Relaxed surfaces of Pt3Ag2 (R-3m)

Miller indices refer to the conventional cell with roughly a = 2.8 Å, c = 35.7 Å. A slab's termination, or an adsorbate's site, needn't be the most stable one. Unless it was free, the lattice is the bulk crystal's, which may come from another functional.

A (0001) slab (4 Ag and 6 Pt atoms), relaxed in RPBE:
10
Lattice="2.8341 0 0 -1.4171 2.4544 0 0 0 35.8971" pbc="T T F"
Ag 0 0 7.216
Pt 1.417 0.818 9.63
Pt 0 1.636 11.962
Pt 0 0 14.288
Ag 1.417 0.818 16.702
Ag 0 1.636 19.195
Pt 0 0 21.609
Pt 1.417 0.818 23.935
Pt 0 1.636 26.267
Ag 0 0 28.681

A (0001) slab with H added as an adsorbate (16 Ag, 1 H and 24 Pt atoms), relaxed in RPBE with the first 32 atoms held:
41
Lattice="5.6683 0 0 -2.8341 4.9089 0 0 0 35.8971" pbc="T T F"
Ag 0 0 5.966
Ag 2.834 0 5.966
Ag -1.417 2.454 5.966
Ag 1.417 2.454 5.966
Pt 1.417 0.818 8.38
Pt 4.251 0.818 8.38
Pt 0 3.273 8.38
Pt 2.834 3.273 8.38
Pt 0 1.636 10.712
Pt 2.834 1.636 10.712
Pt -1.417 4.091 10.712
Pt 1.417 4.091 10.712
Pt 0 0 13.038
Pt 2.834 0 13.038
Pt -1.417 2.454 13.038
Pt 1.417 2.454 13.038
Ag 1.417 0.818 15.452
Ag 4.251 0.818 15.452
Ag 0 3.273 15.452
Ag 2.834 3.273 15.452
Ag 0 1.636 17.945
Ag 2.834 1.636 17.945
Ag -1.417 4.091 17.945
Ag 1.417 4.091 17.945
Pt 0 0 20.359
Pt 2.834 0 20.359
Pt -1.417 2.454 20.359
Pt 1.417 2.454 20.359
Pt 1.417 0.818 22.685
Pt 4.251 0.818 22.685
Pt 0 3.273 22.685
Pt 2.834 3.273 22.685
Pt 2.834 1.638 24.993
Pt -1.419 4.09 24.994
Pt 1.419 4.09 24.993
Pt 0 1.636 25.108
Ag 2.834 0 27.363
Ag 1.419 2.456 27.483
Ag 4.248 2.456 27.484
Ag 2.834 4.906 27.484
H 2.833 3.272 28.504

A (0001) slab with H added as an adsorbate (16 Ag, 1 H and 24 Pt atoms), relaxed in RPBE with the first 32 atoms held:
41
Lattice="5.6683 0 0 -2.8341 4.9089 0 0 0 35.8971" pbc="T T F"
Ag 0 0 5.966
Ag 2.834 0 5.966
Ag -1.417 2.454 5.966
Ag 1.417 2.454 5.966
Pt 1.417 0.818 8.38
Pt 4.251 0.818 8.38
Pt 0 3.273 8.38
Pt 2.834 3.273 8.38
Pt 0 1.636 10.712
Pt 2.834 1.636 10.712
Pt -1.417 4.091 10.712
Pt 1.417 4.091 10.712
Pt 0 0 13.038
Pt 2.834 0 13.038
Pt -1.417 2.454 13.038
Pt 1.417 2.454 13.038
Ag 1.417 0.818 15.452
Ag 4.251 0.818 15.452
Ag 0 3.273 15.452
Ag 2.834 3.273 15.452
Ag 0 1.636 17.945
Ag 2.834 1.636 17.945
Ag -1.417 4.091 17.945
Ag 1.417 4.091 17.945
Pt 0 0 20.359
Pt 2.834 0 20.359
Pt -1.417 2.454 20.359
Pt 1.417 2.454 20.359
Pt 1.417 0.818 22.685
Pt 4.251 0.818 22.685
Pt 0 3.273 22.685
Pt 2.834 3.273 22.685
Pt 0 1.636 24.954
Pt 2.834 1.64 25.043
Pt -1.42 4.089 25.043
Pt 1.42 4.089 25.043
Ag 2.834 0 27.448
Ag 0 0.007 27.462
Ag -1.411 2.451 27.462
Ag 1.411 2.451 27.462
H 0 1.636 28.506

A (0001) slab with H added as an adsorbate (16 Ag, 1 H and 24 Pt atoms), relaxed in RPBE with the first 32 atoms held:
41
Lattice="5.6683 0 0 -2.8341 4.9089 0 0 0 35.8971" pbc="T T F"
Ag 0 0 5.966
Ag 2.834 0 5.966
Ag -1.417 2.454 5.966
Ag 1.417 2.454 5.966
Pt 1.417 0.818 8.38
Pt 4.251 0.818 8.38
Pt 0 3.273 8.38
Pt 2.834 3.273 8.38
Pt 0 1.636 10.712
Pt 2.834 1.636 10.712
Pt -1.417 4.091 10.712
Pt 1.417 4.091 10.712
Pt 0 0 13.038
Pt 2.834 0 13.038
Pt -1.417 2.454 13.038
Pt 1.417 2.454 13.038
Ag 1.417 0.818 15.452
Ag 4.251 0.818 15.452
Ag 0 3.273 15.452
Ag 2.834 3.273 15.452
Ag 0 1.636 17.945
Ag 2.834 1.636 17.945
Ag -1.417 4.091 17.945
Ag 1.417 4.091 17.945
Pt 0 0 20.359
Pt 2.834 0 20.359
Pt -1.417 2.454 20.359
Pt 1.417 2.454 20.359
Pt 1.417 0.818 22.685
Pt 4.251 0.818 22.685
Pt 0 3.273 22.685
Pt 2.834 3.273 22.685
Pt 0 1.639 25.013
Pt 2.834 1.636 25.036
Pt -1.415 4.089 25.013
Pt 1.415 4.089 25.013
Ag 0 0 27.418
Ag -1.416 2.455 27.448
Ag 1.416 2.455 27.448
Ag 0 4.907 27.448
H 0 0 29.067

A (0001) slab with CO added as an adsorbate (16 Ag, 1 C, 1 O and 24 Pt atoms), relaxed in RPBE with the first 32 atoms held:
42
Lattice="5.6683 0 0 -2.8341 4.9089 0 0 0 35.8971" pbc="T T F"
Ag 0 0 5.966
Ag 2.834 0 5.966
Ag -1.417 2.454 5.966
Ag 1.417 2.454 5.966
Pt 1.417 0.818 8.38
Pt 4.251 0.818 8.38
Pt 0 3.273 8.38
Pt 2.834 3.273 8.38
Pt 0 1.636 10.712
Pt 2.834 1.636 10.712
Pt -1.417 4.091 10.712
Pt 1.417 4.091 10.712
Pt 0 0 13.038
Pt 2.834 0 13.038
Pt -1.417 2.454 13.038
Pt 1.417 2.454 13.038
Ag 1.417 0.818 15.452
Ag 4.251 0.818 15.452
Ag 0 3.273 15.452
Ag 2.834 3.273 15.452
Ag 0 1.636 17.945
Ag 2.834 1.636 17.945
Ag -1.417 4.091 17.945
Ag 1.417 4.091 17.945
Pt 0 0 20.359
Pt 2.834 0 20.359
Pt -1.417 2.454 20.359
Pt 1.417 2.454 20.359
Pt 1.417 0.818 22.685
Pt 4.251 0.818 22.685
Pt 0 3.273 22.685
Pt 2.834 3.273 22.685
Pt 0 1.631 25.022
Pt 2.834 1.636 25.007
Pt -1.422 4.093 25.022
Pt 1.421 4.093 25.021
Ag 2.834 0.004 27.399
Ag 1.419 2.453 27.4
Ag 4.25 2.454 27.4
Ag 0 0.001 27.478
C 2.804 4.867 29.617
O 2.782 4.835 30.765

A (0001) slab with CO added as an adsorbate (16 Ag, 1 C, 1 O and 24 Pt atoms), relaxed in RPBE with the first 32 atoms held:
42
Lattice="5.6683 0 0 -2.8341 4.9089 0 0 0 35.8971" pbc="T T F"
Ag 0 0 5.966
Ag 2.834 0 5.966
Ag -1.417 2.454 5.966
Ag 1.417 2.454 5.966
Pt 1.417 0.818 8.38
Pt 4.251 0.818 8.38
Pt 0 3.273 8.38
Pt 2.834 3.273 8.38
Pt 0 1.636 10.712
Pt 2.834 1.636 10.712
Pt -1.417 4.091 10.712
Pt 1.417 4.091 10.712
Pt 0 0 13.038
Pt 2.834 0 13.038
Pt -1.417 2.454 13.038
Pt 1.417 2.454 13.038
Ag 1.417 0.818 15.452
Ag 4.251 0.818 15.452
Ag 0 3.273 15.452
Ag 2.834 3.273 15.452
Ag 0 1.636 17.945
Ag 2.834 1.636 17.945
Ag -1.417 4.091 17.945
Ag 1.417 4.091 17.945
Pt 0 0 20.359
Pt 2.834 0 20.359
Pt -1.417 2.454 20.359
Pt 1.417 2.454 20.359
Pt 1.417 0.818 22.685
Pt 4.251 0.818 22.685
Pt 0 3.273 22.685
Pt 2.834 3.273 22.685
Pt 0.001 1.643 25.015
Pt 2.844 1.631 25.046
Pt -1.417 4.091 24.993
Pt 1.412 4.088 25.015
Ag 5.654 0.01 27.376
Ag 1.44 2.442 27.418
Ag 2.84 0.003 27.479
Ag 4.252 2.45 27.479
C -0.621 3.634 29.246
O -0.595 3.619 30.406
